Relaxed crystal structures

Zr9Te17 (P3m1), no spin, relaxed in r2SCAN+rVV10:
{"group": "P3m1", "cell": {"a": 11.974, "c": 6.762}, "sites": [["Zr", "3d", 0.1247, 0.8753, -0.0202], ["Zr", "3d", 0.4454, 0.5546, 0.0082], ["Zr", "3d", 0.7773, 0.2227, 0], ["Te", "1b", "1/3", "2/3", 0.2637], ["Te", "1c", "2/3", "1/3", 0.2634], ["Te", "6e", 0.3282, -0.0013, 0.2631], ["Te", "3d", 0.2278, 0.7722, 0.7271], ["Te", "3d", 0.5554, 0.4446, 0.7389], ["Te", "3d", 0.892, 0.108, 0.7502]]}
